Relaxed structures from a DFT study of these cases:
- the reaction Al(acnac)2* + Hacnac(g) → Al(acnac)3* + H* (on O) (acnac = 4-iminopent-2-en-2-olate) at a top Al atom (originally bonded to 3 O) on bare amorphous Al2O3
- the reaction Al(acnac)3* + 3 H* (on O) → Al vacancy holding 3 H + Al(acnac)3(g) (acnac = 4-iminopent-2-en-2-olate) at a top Al atom (originally bonded to 3 O) on bare amorphous Al2O3
- the reaction Al* + 3 Hacnac(g) → Al vacancy holding 3 H + Al(acnac)3(g) (acnac = 4-iminopent-2-en-2-olate) at a top Al atom (originally bonded to 3 O) on bare amorphous Al2O3
- a top Al atom (originally bonded to 3 O) carrying 2 acnac (the surface has 2 H on its O atoms; acnac = 4-iminopent-2-en-2-olate) on bare amorphous Al2O3
- a top Al atom (originally bonded to 3 O) carrying 3 acnac (the surface has 3 H on its O atoms; acnac = 4-iminopent-2-en-2-olate) on bare amorphous Al2O3

They can include metastable forms and reference structures, such as a clean host or a free molecule. Learned potentials proposed many of the starting structures, and made any amorphous part.

A slab (Al36C15H33N3O60), relaxed in r2SCAN+rVV10 with the first 52 atoms held:
147
Lattice="10.3634 0 0 -0.0736 10.699 0 0 0 30" pbc="T T F"
H 0.559 4.656 6
H 9.607 0.713 6.199
H 5.632 10.403 6.731
O 0.467 5.129 6.829
O 9.748 10.666 6.761
H 9.216 6.821 7.071
O 5.081 10.394 7.52
H 5.85 3.325 7.611
H 1.074 0.032 7.696
O 8.667 6.339 7.703
O 9.895 2.857 7.856
O 7.309 9.059 7.923
O 7.394 1.112 8.008
O 5.21 2.731 8.013
O 2.407 3.369 8.13
Al 9.449 4.684 8.081
Al 1.776 5.05 8.104
O 2.843 6.349 8.106
Al 8.641 10.293 8.097
O 1.708 0.529 8.281
Al 1.059 2.227 8.485
Al 5.694 1.061 8.626
O 7.882 4.029 8.639
O 9.609 8.793 8.656
Al 8.473 2.212 8.85
Al 5.698 9.097 8.78
Al 8.071 7.672 8.858
O 3.776 9.044 9.201
Al 3.864 3.176 9.336
O 0.419 4.942 9.326
O 9.387 0.712 9.424
Al 3.141 7.388 9.432
O 4.031 1.361 9.509
O 6.329 7.542 9.528
Al 2.936 10.63 9.5
O 5.972 10.427 9.972
Al 6.879 4.149 10.114
O 0.801 2.328 10.245
O 5.134 4.168 10.174
Al 10.305 8.272 10.16
O 1.593 7.613 10.329
O 9.011 7.104 10.36
O 7.605 2.534 10.503
O 2.728 4.054 10.619
Al 0.226 0.58 10.739
O 4.096 6.629 10.674
Al 0.954 4.024 10.781
O 1.936 10.629 10.955
O 7.274 5.504 11.122
Al 5.875 6.843 11.183
O 9.971 9.604 11.252
Al 4.009 4.947 11.604
Al 5.89 10.136 11.677
Al 8.947 6.029 11.803
Al 8.13 1.888 12.023
O 10.116 4.603 12.01
Al 1.883 7.176 12.043
O 9.81 1.372 12.172
O 6.259 8.411 12.156
O 7.309 0.354 12.4
O 0.156 7.319 12.484
O 2.488 5.623 12.628
O 5.221 5.928 12.632
O 4.406 10.557 12.598
O 4.528 3.454 12.717
Al 2.494 10.376 12.663
O 2.66 8.511 12.912
Al 10.1 8.97 12.888
O 2.275 1.411 13.343
O 7.55 2.759 13.431
O 8.518 5.878 13.568
O 0.812 10.193 13.559
Al 0.424 1.287 13.682
Al 3.443 2.593 13.84
Al 5.924 3.223 13.821
Al 6.913 8.373 13.81
O 8.569 9.003 13.759
Al 9.822 4.581 13.929
Al 7.932 10.661 14.006
O 0.088 2.935 14.289
Al 5.128 6.045 14.339
Al 4.901 0.032 14.358
Al 2.394 5.337 14.385
O 4.959 1.799 14.573
O 6.412 9.961 14.608
Al 2.844 8.323 14.698
O 9.25 0.858 14.765
O 0.711 5.617 14.771
O 6.427 7.107 14.833
O 2.955 3.836 14.897
O 6.041 4.623 14.92
O 3.543 6.653 14.907
H 0.536 6.558 15.008
O 3.637 9.78 15.141
Al 7.629 5.614 15.164
Al 9.002 2.533 15.422
O 8.752 4.26 15.441
O 1.263 8.086 15.44
H 0.754 8.903 15.435
H 6.443 2.213 16.261
N 7.398 1.913 16.441
O 8.006 6.356 16.749
H 4.083 2.511 16.828
H 7.493 7.15 16.907
O 9.991 2.248 17.042
H 1.442 0.227 17.105
C 7.455 0.927 17.291
H 5.315 0.671 17.375
H 5.075 3.842 17.452
C 9.909 1.018 17.59
H 6.191 9.902 17.637
C 8.712 0.388 17.721
C 4.228 3.194 17.665
C 6.221 0.278 17.831
O 1.892 3.249 17.863
C 2.962 3.958 17.858
H 8.288 4.961 17.868
H 2.786 7.983 17.916
H 1.021 8.065 17.911
C 0.828 0.392 17.999
C 2.967 5.331 18.041
N 0.589 5.527 18.026
H 3.913 5.854 18.047
H 10.196 6.202 17.963
C 1.785 6.083 18.113
Al 0.146 3.693 18.192
H 8.627 10.122 18.21
C 1.879 7.558 18.345
N 8.68 4.25 18.505
H 0.578 10.14 18.495
H 1.4 1.055 18.647
H 4.431 2.601 18.562
H 6.387 5.313 18.838
H 6.169 0.413 18.915
H 1.896 7.739 19.425
C 7.951 4.029 19.559
C 6.648 4.754 19.735
O 0.214 2.875 19.812
H 5.841 4.061 19.979
C 8.367 3.152 20.603
H 6.732 5.451 20.573
C 9.638 2.639 20.68
H 0.022 0.793 21.414
H 7.674 2.946 21.407
C 10.059 1.757 21.813
H 0.559 2.199 22.317
H 9.259 1.598 22.534
